Relaxed structures: Fm-3m Ar(111) on P63/m Si3N4(0001)

4 cells of Ar(111) on 1 of Si3N4(0001), with [01-1] along [11-20]; the film is strained by +3.8% and +3.8% in the plane and −3.1% along its normal. The learned potential PET-MAD placed the film on the substrate, for up to three pairs of terminations. DFT then relaxed up to 6 Å on each side of the interface, with the rest of the substrate held and the rest of the film rigid, and the same atoms of each slab alone.

The interface (Ar28N52Si39), relaxed in r2SCAN+rVV10:
119
Lattice="7.5971 0 0 -3.7985 6.5793 0 0 0 51.84" pbc="T T F"
N -0.004 4.39 6.578
N 5.223 0.261 6.771
N 1.411 1.934 6.777
N 4.756 4.396 6.774
Si 0.042 2.711 7.044
Si -1.481 5.187 7.046
Si 1.431 5.266 7.041
Si 5.189 1.179 8.175
Si 2.226 1.498 8.177
N 3.799 2.194 8.233
Si 3.978 3.906 8.178
N -1.04 2.274 8.274
N 2.345 4.546 8.275
N -1.315 6.343 8.276
N 5.251 0.237 9.696
N 1.377 1.915 9.697
Si -0.185 2.654 9.748
N -0.002 4.386 9.694
N 4.764 4.431 9.697
Si 1.59 5.095 9.75
Si -1.41 5.412 9.75
Si 5.178 1.157 11.159
Si 2.211 1.518 11.159
N -1.023 2.185 11.173
N 3.799 2.193 11.163
Si 4.006 3.905 11.159
N 2.416 4.599 11.173
N -1.394 6.373 11.174
N 5.205 0.201 12.615
N 1.37 1.972 12.615
Si -0.215 2.672 12.615
N 0 4.386 12.615
N 4.821 4.407 12.615
Si 1.592 5.057 12.615
Si -1.377 5.43 12.615
Si 5.176 1.149 14.067
Si 2.206 1.522 14.067
N -1.022 2.172 14.067
N 3.799 2.193 14.067
Si 4.014 3.907 14.067
N 2.428 4.608 14.067
N -1.406 6.378 14.067
N 5.205 0.201 15.518
N 1.37 1.972 15.518
Si -0.215 2.672 15.518
N 0 4.386 15.518
N 4.821 4.407 15.518
Si 1.592 5.057 15.518
Si -1.377 5.43 15.518
Si 5.176 1.149 16.969
Si 2.206 1.522 16.969
N -1.022 2.172 16.969
N 3.799 2.193 16.969
Si 4.014 3.907 16.969
N 2.428 4.608 16.969
N -1.406 6.378 16.969
N 5.205 0.201 18.421
N 1.37 1.972 18.421
Si -0.215 2.672 18.421
N 0 4.386 18.421
N 4.821 4.407 18.421
Si 1.592 5.057 18.421
Si -1.377 5.43 18.421
Si 5.178 1.154 19.884
Si 2.21 1.518 19.883
N -1.021 2.183 19.869
N 3.799 2.193 19.876
Si 4.009 3.907 19.884
N 2.419 4.604 19.868
N -1.398 6.372 19.868
N 5.243 0.233 21.347
N 1.38 1.921 21.346
Si -0.184 2.657 21.299
N -0.001 4.385 21.346
N 4.773 4.424 21.347
Si 1.589 5.09 21.298
Si -1.405 5.41 21.299
N 3.797 2.193 22.828
N -1.031 2.261 22.773
N 2.355 4.556 22.772
N -1.326 6.342 22.772
Si 5.192 1.176 22.867
Si 2.218 1.495 22.868
Si 3.982 3.909 22.867
Si 0.025 2.705 24.024
Si -1.47 5.205 24.024
Si 1.442 5.249 24.023
N 5.23 0.25 24.27
N 1.399 1.925 24.273
N 4.764 4.405 24.27
N -0.002 4.386 24.476
Ar 3.792 6.573 27.135
Ar 3.509 0.039 27.254
Ar 5.747 3.001 27.265
Ar 2.007 3.528 27.286
Ar 5.636 0.106 30.271
Ar -0.031 3.41 30.349
Ar 1.81 0.115 30.368
Ar 3.781 3.383 30.359
Ar 1.825 2.279 33.347
Ar 5.624 2.279 33.347
Ar -0.074 5.568 33.347
Ar 3.725 5.568 33.347
Ar 1.825 0.085 36.244
Ar 5.624 0.085 36.244
Ar -0.074 3.375 36.244
Ar 3.725 3.375 36.244
Ar -0.074 1.182 39.141
Ar 3.724 1.182 39.141
Ar -1.973 4.472 39.141
Ar 1.825 4.472 39.141
Ar 1.823 2.24 42.196
Ar 5.621 2.24 42.196
Ar -0.077 5.529 42.196
Ar 3.722 5.529 42.196
Ar 1.822 0.053 45.203
Ar 5.621 0.053 45.203
Ar -0.077 3.343 45.203
Ar 3.722 3.343 45.203

The strained slab of Fm-3m Ar(111) alone (Ar28), relaxed in r2SCAN+rVV10:
28
Lattice="7.5971 0 0 -3.7985 6.5793 0 0 0 32" pbc="T T F"
Ar 1.82 2.243 7.065
Ar 5.604 2.258 7.065
Ar 3.712 5.543 7.076
Ar -0.097 5.551 7.083
Ar 1.83 0.055 10.079
Ar 5.619 0.055 10.071
Ar -0.085 3.341 10.074
Ar 3.717 3.346 10.067
Ar 1.78 2.247 13.079
Ar 5.579 2.247 13.079
Ar -0.119 5.537 13.079
Ar 3.68 5.537 13.079
Ar 1.78 0.054 15.976
Ar 5.579 0.054 15.976
Ar -0.119 3.344 15.976
Ar 3.68 3.344 15.976
Ar -0.119 1.151 18.873
Ar 3.68 1.151 18.873
Ar -2.018 4.44 18.873
Ar 1.78 4.44 18.873
Ar 1.778 2.209 21.929
Ar 5.576 2.209 21.929
Ar -0.121 5.498 21.929
Ar 3.677 5.498 21.929
Ar 1.777 0.022 24.935
Ar 5.576 0.022 24.935
Ar -0.122 3.311 24.935
Ar 3.677 3.311 24.935
